Relaxed structures from a DFT study of O on C's site next to P on Si's site in SiC (P63mc); 4H polytype

They can include metastable forms, forms that only their symmetry keeps from distorting, and reference structures, such as a clean host or a free molecule. Many lattices were held, and may come from another functional. Learned potentials proposed many of the starting structures, and made any amorphous part.

A supercell with the defect (47 C, 1 O, 1 P and 47 Si atoms, charge +1), relaxed in r2SCAN:
96
Lattice="9.2337 5.3311 0 -9.2337 5.3311 0 0 5.3311 10.0772" pbc="T T T"
Si 1.534 2.647 0.009
Si -4.634 2.676 0.002
Si -6.123 5.322 0.017
Si 3.043 5.317 0.004
Si -3.082 5.368 0.001
Si -1.523 8.012 0.007
Si 1.563 7.973 0.019
P 0.093 10.612 0.082
C -1.537 2.624 1.842
C 6.19 5.351 1.839
C 1.543 2.66 1.893
C -6.132 5.324 1.901
C -3.066 5.329 1.89
C 0.003 5.318 1.888
C 3.081 5.32 1.894
C -4.605 7.999 1.884
C -1.529 7.996 1.889
C 1.557 7.976 1.904
C 4.621 7.993 1.89
C 0.08 10.618 1.919
Si 0.016 1.759 2.511
Si -4.602 4.438 2.524
Si -1.531 4.431 2.507
Si 1.541 4.436 2.533
Si 4.628 4.442 2.506
Si -6.145 7.104 2.524
Si -3.07 7.107 2.519
Si 0.01 7.098 2.525
Si 3.089 7.094 2.53
Si 6.156 7.109 2.515
Si -1.517 9.771 2.504
Si 1.59 9.742 2.554
C -1.538 4.432 4.408
C 1.532 4.445 4.435
C -6.155 7.109 4.417
C -3.077 7.108 4.409
C 0 7.106 4.422
C 3.084 7.102 4.422
C 6.161 7.11 4.406
C -4.608 9.778 4.403
C -1.535 9.782 4.396
C 1.554 9.759 4.439
C 4.617 9.77 4.413
C 0.003 12.432 4.404
Si -3.085 5.328 5.017
Si 3.08 5.331 5.044
Si -7.697 7.996 5.043
Si -4.616 8.001 5.032
Si -1.541 8.008 5.016
Si 4.619 7.997 5.037
Si 7.701 7.992 5.037
Si -3.075 10.669 5.03
Si 0.007 10.658 5.034
Si 3.081 10.662 5.044
Si -0.014 5.336 5.054
Si 1.546 7.986 5.051
C -4.627 8.005 6.923
C -1.557 8.025 6.91
C 1.535 7.989 6.941
C 4.613 8.005 6.926
C -6.168 10.666 6.936
C -3.087 10.678 6.917
C -0.009 10.662 6.923
C 3.063 10.666 6.927
C 6.127 10.665 6.911
C -1.537 13.334 6.931
C 1.525 13.336 6.936
C -0.05 5.359 6.993
Si -1.623 6.27 7.478
Si -3.103 8.914 7.547
Si -0.004 8.887 7.541
Si 6.154 8.89 7.539
Si 4.583 11.562 7.55
Si 1.527 6.22 7.58
Si -6.165 8.89 7.561
Si 3.071 8.89 7.557
Si -4.625 11.564 7.556
Si -1.545 11.557 7.553
Si 1.524 11.553 7.558
Si -0.008 14.227 7.579
O -2.065 6.524 9.187
C -0.026 8.838 9.437
C -3.111 8.939 9.448
C 6.186 8.934 9.435
C 1.569 6.179 9.492
C -6.156 8.885 9.457
C 3.066 8.876 9.452
C 1.517 11.528 9.454
C -4.607 11.58 9.452
C -1.535 11.568 9.45
C 4.553 11.555 9.45
C 0.052 14.213 9.493
Si -1.601 8.06 10.046
Si 6.069 10.686 10.046
Si 4.619 8.014 10.074
Si -0.013 10.652 10.076

A supercell with the defect (47 C, 1 O, 1 P and 47 Si atoms, charge +1), relaxed in HSE06:
96
Lattice="9.2337 5.3311 0 -9.2337 5.3311 0 0 5.3311 10.0772" pbc="T T T"
Si 1.534 2.646 0.008
Si -4.633 2.676 0.001
Si -6.123 5.323 0.017
Si 3.043 5.317 0.004
Si -3.082 5.368 0.001
Si -1.522 8.013 0.006
Si 1.563 7.972 0.018
P 0.091 10.612 0.081
C -1.537 2.624 1.842
C 6.191 5.352 1.839
C 1.543 2.66 1.893
C -6.132 5.325 1.901
C -3.066 5.329 1.89
C 0.004 5.318 1.888
C 3.081 5.32 1.894
C -4.605 7.999 1.884
C -1.529 7.996 1.889
C 1.557 7.976 1.904
C 4.621 7.993 1.891
C 0.081 10.617 1.917
Si 0.017 1.758 2.51
Si -4.602 4.438 2.524
Si -1.53 4.43 2.507
Si 1.541 4.436 2.533
Si 4.629 4.442 2.505
Si -6.145 7.104 2.523
Si -3.069 7.107 2.518
Si 0.01 7.097 2.525
Si 3.09 7.093 2.53
Si 6.157 7.109 2.516
Si -1.516 9.772 2.503
Si 1.591 9.741 2.554
C -1.538 4.432 4.408
C 1.531 4.445 4.436
C -6.155 7.109 4.417
C -3.077 7.108 4.409
C 0 7.105 4.423
C 3.084 7.101 4.422
C 6.161 7.11 4.407
C -4.608 9.778 4.402
C -1.535 9.782 4.395
C 1.554 9.758 4.439
C 4.617 9.77 4.413
C 0.002 12.431 4.404
Si -3.085 5.328 5.016
Si 3.08 5.331 5.044
Si -7.697 7.996 5.043
Si -4.616 8.001 5.031
Si -1.541 8.008 5.015
Si 4.619 7.997 5.037
Si 7.701 7.991 5.037
Si -3.075 10.669 5.029
Si 0.007 10.658 5.033
Si 3.081 10.662 5.043
Si -0.014 5.336 5.055
Si 1.546 7.986 5.05
C -4.627 8.005 6.923
C -1.557 8.026 6.91
C 1.534 7.988 6.942
C 4.613 8.005 6.926
C -6.169 10.666 6.937
C -3.087 10.679 6.917
C -0.009 10.663 6.923
C 3.062 10.666 6.927
C 6.126 10.665 6.911
C -1.536 13.334 6.931
C 1.525 13.336 6.936
C -0.051 5.359 6.994
Si -1.624 6.271 7.479
Si -3.103 8.914 7.547
Si -0.004 8.888 7.541
Si 6.153 8.889 7.539
Si 4.583 11.562 7.549
Si 1.527 6.22 7.582
Si -6.166 8.89 7.561
Si 3.071 8.89 7.557
Si -4.625 11.564 7.556
Si -1.545 11.557 7.553
Si 1.524 11.553 7.558
Si -0.008 14.227 7.581
O -2.066 6.526 9.187
C -0.026 8.837 9.437
C -3.112 8.939 9.448
C 6.187 8.934 9.435
C 1.567 6.177 9.494
C -6.156 8.886 9.457
C 3.066 8.875 9.452
C 1.517 11.528 9.453
C -4.607 11.581 9.452
C -1.535 11.568 9.45
C 4.554 11.556 9.45
C 0.053 14.215 9.494
Si -1.602 8.059 10.045
Si 6.071 10.688 10.044
Si 4.62 8.015 10.073
Si -0.014 10.651 10.076

A supercell with the defect (47 C, 1 O, 1 P and 47 Si atoms, charge +1), relaxed in PBEsol:
96
Lattice="9.2337 5.3311 0 -9.2337 5.3311 0 0 5.3311 10.0772" pbc="T T T"
Si 1.534 2.647 0.008
Si -4.632 2.675 0.001
Si -6.126 5.323 0.016
Si -0.014 5.32 -0.001
Si 3.043 5.317 0.004
Si -3.083 5.369 0.001
Si -1.523 8.012 0.006
Si 1.562 7.974 0.018
P 0.084 10.615 0.082
C -1.536 2.624 1.845
C 6.191 5.351 1.841
C 1.543 2.66 1.893
C -6.133 5.325 1.901
C -3.066 5.328 1.89
C 0.004 5.318 1.888
C 3.082 5.32 1.895
C -4.605 7.998 1.884
C -1.529 7.996 1.89
C 1.555 7.976 1.904
C 4.621 7.993 1.891
C 0.079 10.619 1.914
Si 0.016 1.758 2.512
Si -4.603 4.438 2.524
Si -1.53 4.429 2.507
Si 1.541 4.436 2.534
Si 4.63 4.442 2.506
Si -6.145 7.105 2.524
Si -3.069 7.107 2.519
Si 0.009 7.097 2.525
Si 3.09 7.093 2.53
Si 6.156 7.109 2.518
Si -1.517 9.773 2.504
Si 1.591 9.742 2.554
C -1.537 4.431 4.408
C 1.532 4.445 4.436
C -6.155 7.109 4.417
C -3.076 7.108 4.409
C 0.001 7.105 4.422
C 3.084 7.101 4.421
C 6.161 7.11 4.408
C -4.608 9.778 4.402
C -1.534 9.783 4.395
C 1.554 9.758 4.439
C 4.616 9.77 4.412
C 0.003 12.431 4.404
Si -3.085 5.328 5.015
Si 3.081 5.331 5.044
Si -7.697 7.995 5.044
Si -4.616 8.001 5.032
Si -1.54 8.008 5.015
Si 4.619 7.997 5.037
Si 7.701 7.991 5.037
Si -3.075 10.669 5.03
Si 0.008 10.658 5.034
Si 3.081 10.662 5.044
Si -0.014 5.335 5.055
Si 1.547 7.986 5.051
C -4.626 8.005 6.923
C -1.556 8.028 6.91
C 1.535 7.989 6.941
C 4.612 8.005 6.926
C -6.169 10.666 6.937
C -3.088 10.678 6.918
C -0.009 10.663 6.923
C 3.063 10.666 6.928
C 6.126 10.663 6.909
C -1.536 13.333 6.931
C 1.525 13.336 6.937
C -0.049 5.358 6.991
Si -1.621 6.269 7.472
Si -3.102 8.913 7.549
Si -0.003 8.889 7.541
Si 6.153 8.888 7.539
Si 1.527 6.22 7.58
Si -6.165 8.89 7.561
Si 3.071 8.891 7.556
Si -4.626 11.564 7.557
Si -1.545 11.556 7.554
Si 1.524 11.554 7.558
Si 4.585 11.561 7.55
Si -0.008 14.227 7.58
O -2.06 6.523 9.184
C -0.023 8.84 9.437
C -3.111 8.939 9.449
C 6.186 8.93 9.435
C 1.559 6.177 9.492
C -6.157 8.886 9.456
C 3.066 8.875 9.452
C 1.515 11.53 9.453
C -4.61 11.581 9.452
C -1.535 11.568 9.45
C 4.554 11.555 9.451
C 0.049 14.221 9.493
Si -1.596 8.061 10.049
Si 6.072 10.682 10.048
Si 4.62 8.015 10.074

A supercell with the defect (47 C, 1 O, 1 P and 47 Si atoms, charge +1), relaxed in RPBE:
96
Lattice="9.2337 5.3311 0 -9.2337 5.3311 0 0 5.3311 10.0772" pbc="T T T"
Si 1.534 2.647 0.008
Si -4.632 2.675 0.001
Si -6.126 5.323 0.016
Si 3.042 5.317 0.004
Si -3.083 5.369 0.001
Si -1.524 8.011 0.006
Si 1.562 7.974 0.018
P 0.082 10.616 0.082
C -1.536 2.625 1.845
C 6.191 5.35 1.842
C 1.543 2.66 1.894
C -6.133 5.325 1.901
C -3.066 5.328 1.89
C 0.004 5.318 1.888
C 3.081 5.32 1.895
C -4.605 7.999 1.884
C -1.529 7.996 1.89
C 1.556 7.976 1.904
C 4.621 7.992 1.891
C 0.078 10.619 1.919
Si 0.016 1.759 2.513
Si -4.602 4.438 2.524
Si -1.53 4.43 2.507
Si 1.541 4.436 2.534
Si 4.63 4.442 2.506
Si -6.145 7.105 2.524
Si -3.069 7.107 2.519
Si 0.01 7.097 2.525
Si 3.09 7.093 2.53
Si 6.156 7.109 2.518
Si -1.517 9.772 2.505
Si 1.591 9.741 2.555
C -1.537 4.432 4.408
C 1.532 4.445 4.435
C -6.155 7.109 4.417
C -3.076 7.108 4.409
C 0.001 7.105 4.422
C 3.084 7.101 4.421
C 6.161 7.11 4.407
C -4.608 9.778 4.403
C -1.535 9.783 4.396
C 1.554 9.758 4.439
C 4.616 9.77 4.412
C 0.003 12.432 4.405
Si -3.085 5.328 5.015
Si 3.081 5.331 5.044
Si -7.697 7.996 5.044
Si -4.616 8.001 5.032
Si -1.54 8.008 5.014
Si 4.619 7.997 5.037
Si 7.701 7.991 5.037
Si -3.075 10.669 5.03
Si 0.008 10.658 5.034
Si 3.081 10.662 5.044
Si -0.013 5.335 5.054
Si 1.547 7.986 5.05
C -4.626 8.005 6.924
C -1.555 8.028 6.908
C 1.535 7.989 6.941
C 4.612 8.005 6.926
C -6.169 10.666 6.937
C -3.088 10.679 6.918
C -0.009 10.663 6.924
C 3.063 10.666 6.928
C 6.125 10.663 6.908
C -1.536 13.333 6.931
C 1.525 13.336 6.937
C -0.049 5.358 6.99
Si -1.62 6.269 7.468
Si -3.102 8.914 7.548
Si -0.003 8.888 7.541
Si 6.153 8.888 7.539
Si 1.527 6.22 7.58
Si -6.165 8.89 7.561
Si 3.071 8.89 7.557
Si -4.626 11.564 7.557
Si -1.545 11.556 7.554
Si 1.524 11.554 7.559
Si 4.585 11.561 7.55
Si -0.008 14.227 7.579
O -2.057 6.521 9.186
C -0.023 8.841 9.437
C -3.112 8.94 9.448
C 6.186 8.93 9.435
C -1.535 11.568 9.45
C 1.562 6.179 9.491
C -6.157 8.886 9.456
C 3.066 8.875 9.452
C 1.515 11.53 9.453
C -4.61 11.581 9.452
C 4.553 11.555 9.451
C 0.049 14.217 9.492
Si 6.069 10.68 10.05
Si 4.62 8.015 10.073
Si -1.596 8.065 10.051
Si -0.014 10.651 10.076
